Relaxed point defects in BaPbSe2 (P21/c)

Each is one defect in a periodic cell, named by the atoms that it adds and removes. Nearby atoms may have rearranged, and its site needn't be the most stable one. Unless it was free, the lattice is the bulk crystal's, which may come from another functional.

K in place of one Ba atom (Ba15KPb16Se32, charge +1), relaxed in r2SCAN:
64
Lattice="0.1174 0 -13.0393 0 13.0877 0 12.9589 0 6.5613" pbc="T T T"
Ba 0.112 8.101 -11.408
Se 0.997 4.395 -11.266
Pb 3.402 11.235 -11.291
Se 2.694 2.691 -11.105
Se 3.308 11.173 -8.397
Se 6.812 1.665 -8.155
Pb 9.7 1.805 -8.156
Se 6.331 8.184 -8.162
Ba 6.549 11.467 -8.154
Se 0.28 1.627 -8.099
Pb 3.065 1.975 -8.122
Ba 0.121 4.85 -8.058
Ba 6.637 4.927 -8.117
Pb 3.447 8.311 -8.011
Pb 9.992 8.285 -8.024
Se 9.879 4.675 -7.811
Se 3.351 4.777 -7.758
Se 9.84 8.299 -5.095
Se 3.304 8.367 -5.076
K 12.769 1.346 -4.872
Ba 6.5 1.638 -4.877
Pb 9.593 4.678 -4.908
Pb 3.148 4.823 -4.873
Se 6.764 4.925 -4.879
Ba 6.564 8.217 -4.905
Se 12.852 11.239 -4.851
Se 6.283 11.46 -4.897
Se 0.216 4.886 -4.809
Pb 9.968 11.173 -4.784
Pb 3.402 11.278 -4.805
Se 3.253 1.891 -4.684
Se 9.681 1.842 -4.634
Se 9.775 11.197 -1.868
Se 3.265 11.273 -1.898
Pb 3.11 1.81 -1.777
Pb 9.65 1.761 -1.758
Pb 3.423 8.395 -1.686
Se 0.292 1.596 -1.623
Se 6.752 1.667 -1.597
Ba 0.073 4.801 -1.556
Ba 6.65 4.936 -1.643
Se 12.809 8.123 -1.609
Se 6.297 8.203 -1.635
Ba 13.016 11.441 -1.611
Ba 6.512 11.48 -1.641
Se 3.368 4.777 -1.501
Pb 9.922 8.331 -1.536
Se 9.843 4.653 -1.345
Pb 3.691 5.319 1.28
Se 3.26 8.422 1.334
Se 9.77 8.386 1.394
Pb 9.733 4.761 1.544
Ba 6.573 1.698 1.649
Se 6.748 4.979 1.631
Ba 6.555 8.309 1.629
Se 6.165 11.549 1.625
Ba 12.975 1.593 1.706
Ba 12.983 8.163 1.673
Se 12.769 11.407 1.67
Pb 9.903 11.252 1.766
Se 9.723 1.903 1.944
Se 9.707 11.163 4.673
Ba 12.953 11.421 4.941
Se 12.763 8.092 4.955

K in place of one Ba atom (Ba31KPb32Se64, charge -1), relaxed in r2SCAN:
128
Lattice="-12.9002 0 -13.0809 13.0176 -13.0877 0.0416 -13.0176 -13.0877 -0.0416" pbc="T T T"
Se -16.188 -17.76 -11.705
Se -9.675 -17.756 -11.681
Se -16.181 -4.692 -11.709
Se -9.675 -4.67 -11.682
Pb -16.277 -8.338 -11.554
Pb -9.824 -21.474 -11.517
Ba -12.946 -17.997 -11.464
Se -19.675 -14.715 -11.485
Se -13.167 -14.713 -11.464
Ba -19.404 -11.439 -11.456
Pb -3.238 -8.398 -11.509
Pb -9.774 -8.343 -11.527
Se -19.147 -8.169 -11.464
Ba -12.942 -4.91 -11.466
K -12.892 -24.548 -11.44
Se -12.669 -21.233 -11.439
Ba -6.435 -17.988 -11.446
Pb -16.05 -14.883 -11.38
Pb -9.543 -14.879 -11.361
Se -0.123 -14.772 -11.418
Se -6.67 -14.721 -11.445
Ba -12.881 -11.447 -11.434
Ba -6.372 -11.448 -11.419
Se -12.659 -8.186 -11.44
Se -6.154 -8.178 -11.421
Ba -6.44 -4.903 -11.447
Pb -9.563 -1.76 -11.351
Pb -2.964 -14.874 -11.347
Se -9.642 -24.338 -11.197
Se -3.151 -11.251 -11.203
Se -16.146 -11.227 -11.211
Se -9.645 -11.224 -11.184
Se -16.214 -14.95 -8.453
Se -9.707 -14.947 -8.431
Se -3.192 -14.941 -8.409
Se -9.7 -1.853 -8.422
Pb -9.853 -24.39 -8.306
Pb -16.305 -11.282 -8.284
Pb -9.805 -11.283 -8.257
Pb -3.273 -11.295 -8.314
Ba -12.912 -21.309 -8.215
Ba -6.402 -21.277 -8.162
Se -13.188 -18.001 -8.198
Se -6.683 -17.999 -8.182
Se -0.167 -17.989 -8.157
Ba -12.977 -14.731 -8.207
Ba -6.464 -14.722 -8.194
Ba 0.047 -14.679 -8.2
Se -19.175 -11.454 -8.199
Se -12.689 -11.454 -8.186
Se -6.184 -11.452 -8.166
Ba -12.906 -8.181 -8.173
Ba -6.404 -8.185 -8.162
Se -6.686 -4.906 -8.183
Ba -6.463 -1.633 -8.191
Pb -16.065 -17.839 -8.115
Pb -9.569 -17.839 -8.093
Pb -3.046 -17.824 -8.077
Se 0.318 -11.446 -8.108
Pb -9.574 -4.735 -8.097
Se -9.672 -21.484 -7.933
Se -3.157 -21.484 -7.914
Se -9.671 -8.401 -7.928
Se -3.168 -8.401 -7.927
Se -9.735 -17.769 -5.167
Se -9.736 -4.679 -5.168
Se -3.226 -17.771 -5.149
Se -3.227 -4.684 -5.146
Pb -3.324 -21.438 -4.983
Pb -9.849 -8.356 -4.991
Pb -3.323 -8.356 -5.005
Pb 3.172 -8.35 -4.978
Ba -6.43 -24.534 -4.896
Se -6.212 -21.264 -4.902
Ba -6.497 -17.991 -4.927
Ba 0.013 -17.994 -4.903
Se -13.217 -14.726 -4.939
Se -6.715 -14.721 -4.924
Se -0.199 -14.727 -4.905
Se 6.305 -14.721 -4.882
Ba 0.08 -11.45 -4.879
Ba -12.941 -11.448 -4.915
Ba -6.433 -11.447 -4.9
Se -12.728 -8.177 -4.914
Se -6.21 -8.177 -4.903
Se 0.29 -8.178 -4.885
Ba -6.498 -4.904 -4.928
Ba 0.013 -4.907 -4.907
Pb -9.601 -14.882 -4.839
Pb -3.078 -14.885 -4.826
Pb 3.418 -14.882 -4.8
Pb -3.078 -1.798 -4.817
Se -3.193 -24.319 -4.652
Se -9.702 -11.235 -4.671
Se -3.192 -11.233 -4.642
Se 3.32 -11.23 -4.607
Se -9.763 -14.943 -1.915
Se -3.257 -14.947 -1.898
Se 3.252 -14.947 -1.873
Se -3.253 -1.859 -1.895
Pb -3.329 -24.367 -1.704
Se -6.746 -17.994 -1.663
Ba -6.525 -14.72 -1.666
Se -12.782 -11.443 -1.697
Pb -9.939 -11.29 -1.713
Pb -3.354 -11.285 -1.723
Pb 3.155 -11.286 -1.695
Ba -6.462 -21.271 -1.634
Ba 0.045 -21.3 -1.574
Se -0.23 -17.998 -1.641
Se 6.274 -17.998 -1.621
Pb -9.634 -17.824 -1.56
Ba -0.02 -14.728 -1.649
Ba 6.493 -14.721 -1.623
Se -6.227 -11.453 -1.642
Se 0.271 -11.454 -1.611
Se 6.779 -11.45 -1.6
Ba -6.468 -8.189 -1.635
Ba 0.052 -8.183 -1.618
Se -0.228 -4.903 -1.643
Ba -0.014 -1.598 -1.612
Pb -3.109 -17.835 -1.544
Pb 3.388 -17.837 -1.519
Pb -3.109 -4.746 -1.547
Se -3.229 -21.481 -1.41
Se 3.279 -21.486 -1.384
Se -3.22 -8.396 -1.403
Se 3.288 -8.4 -1.37

K in place of one Ba atom (Ba31KPb32Se64, atomic moments summing to 0.6 μB), relaxed in r2SCAN:
128
Lattice="-12.9002 0 -13.0809 13.0176 -13.0877 0.0416 -13.0176 -13.0877 -0.0416" pbc="T T T"
Se -16.185 -17.765 -11.706
Se -9.672 -17.771 -11.681
Se -16.18 -4.696 -11.711
Se -9.674 -4.678 -11.681
Pb -16.286 -8.347 -11.556
Pb -9.841 -21.49 -11.522
Ba -12.945 -17.99 -11.462
Se -19.682 -14.718 -11.483
Se -13.172 -14.717 -11.46
Ba -19.399 -11.447 -11.454
Pb -9.777 -8.358 -11.528
Pb -3.243 -8.413 -11.509
Se -19.152 -8.172 -11.459
Ba -12.941 -4.913 -11.465
Se -12.669 -21.23 -11.432
Ba -6.431 -17.992 -11.444
Pb -16.05 -14.889 -11.375
Pb -9.54 -14.891 -11.354
Se -0.12 -14.776 -11.417
Se -6.673 -14.727 -11.44
Ba -12.883 -11.455 -11.431
Ba -6.374 -11.457 -11.415
K 0.121 -11.469 -11.397
Se -12.651 -8.188 -11.435
Se -6.141 -8.178 -11.415
Ba -6.435 -4.902 -11.444
Pb -2.957 -14.883 -11.347
Pb -9.562 -1.778 -11.348
Se -9.643 -24.337 -11.194
Se -3.148 -11.255 -11.198
Se -16.147 -11.226 -11.204
Se -9.644 -11.229 -11.176
Se -16.214 -14.945 -8.451
Se -9.704 -14.944 -8.426
Se -3.191 -14.937 -8.413
Se -9.702 -1.848 -8.424
Pb -9.867 -24.377 -8.306
Pb -16.311 -11.279 -8.281
Pb -9.806 -11.281 -8.255
Pb -3.277 -11.289 -8.309
Ba -6.409 -21.273 -8.156
Se -13.193 -18.001 -8.195
Se -6.689 -17.998 -8.18
Se -0.173 -17.988 -8.156
Ba -12.976 -14.729 -8.199
Ba -6.461 -14.722 -8.185
Ba 0.046 -14.682 -8.195
Se -19.177 -11.453 -8.194
Se -12.681 -11.453 -8.18
Se -6.176 -11.454 -8.159
Ba -12.914 -8.178 -8.165
Ba -6.409 -8.185 -8.154
Ba 0.095 -8.214 -8.162
Se -6.692 -4.91 -8.178
Ba -6.464 -1.634 -8.186
Pb -16.067 -17.827 -8.11
Pb -9.568 -17.827 -8.087
Pb -3.048 -17.815 -8.075
Se 0.314 -11.445 -8.103
Pb -9.571 -4.726 -8.089
Se -9.679 -21.48 -7.934
Se -3.165 -21.482 -7.907
Se -9.675 -8.399 -7.917
Se -3.173 -8.399 -7.926
Se -9.736 -17.771 -5.17
Se -3.228 -17.77 -5.155
Se -9.736 -4.682 -5.172
Se -3.227 -4.684 -5.149
Pb -3.329 -21.436 -4.979
Pb -9.851 -8.356 -4.984
Pb -3.331 -8.355 -4.999
Pb 3.165 -8.347 -4.974
Ba -6.431 -24.537 -4.889
Se -6.214 -21.264 -4.899
Ba -6.496 -17.99 -4.923
Ba 0.011 -17.992 -4.9
Se -13.218 -14.726 -4.933
Se -6.719 -14.722 -4.92
Se -0.204 -14.727 -4.906
Se 6.301 -14.723 -4.88
Ba -12.944 -11.451 -4.911
Ba -6.437 -11.45 -4.894
Ba 0.074 -11.45 -4.869
Se -12.726 -8.177 -4.908
Se -6.213 -8.178 -4.899
Se 0.288 -8.175 -4.883
Ba -6.496 -4.905 -4.921
Ba 0.013 -4.903 -4.9
Pb -9.601 -14.882 -4.833
Pb -3.082 -14.883 -4.825
Pb 3.418 -14.882 -4.794
Pb -3.077 -1.796 -4.811
Se -9.704 -11.232 -4.655
Se -3.194 -24.316 -4.644
Se -3.197 -11.23 -4.642
Se 3.318 -11.226 -4.613
Se -9.764 -14.943 -1.909
Se -3.258 -14.942 -1.898
Se 3.254 -14.943 -1.869
Se -3.251 -1.857 -1.888
Pb -3.333 -24.37 -1.702
Se -6.748 -17.995 -1.661
Ba -6.526 -14.721 -1.665
Se -12.781 -11.44 -1.689
Pb -9.944 -11.292 -1.711
Pb -3.36 -11.288 -1.725
Pb 3.15 -11.287 -1.701
Ba -6.466 -21.27 -1.635
Ba 0.036 -21.295 -1.578
Se -0.236 -17.998 -1.638
Se 6.271 -17.999 -1.617
Pb -9.631 -17.82 -1.562
Ba -0.02 -14.728 -1.649
Ba 6.496 -14.723 -1.622
Se -6.228 -11.45 -1.636
Se 0.274 -11.451 -1.606
Se 6.784 -11.45 -1.593
Ba -6.47 -8.186 -1.635
Ba 0.045 -8.18 -1.619
Se -0.23 -4.902 -1.64
Ba -0.013 -1.599 -1.611
Pb -3.112 -17.825 -1.546
Pb 3.389 -17.829 -1.522
Pb -3.108 -4.741 -1.549
Se -3.232 -21.483 -1.391
Se 3.278 -21.486 -1.36
Se -3.225 -8.398 -1.393
Se 3.285 -8.401 -1.359
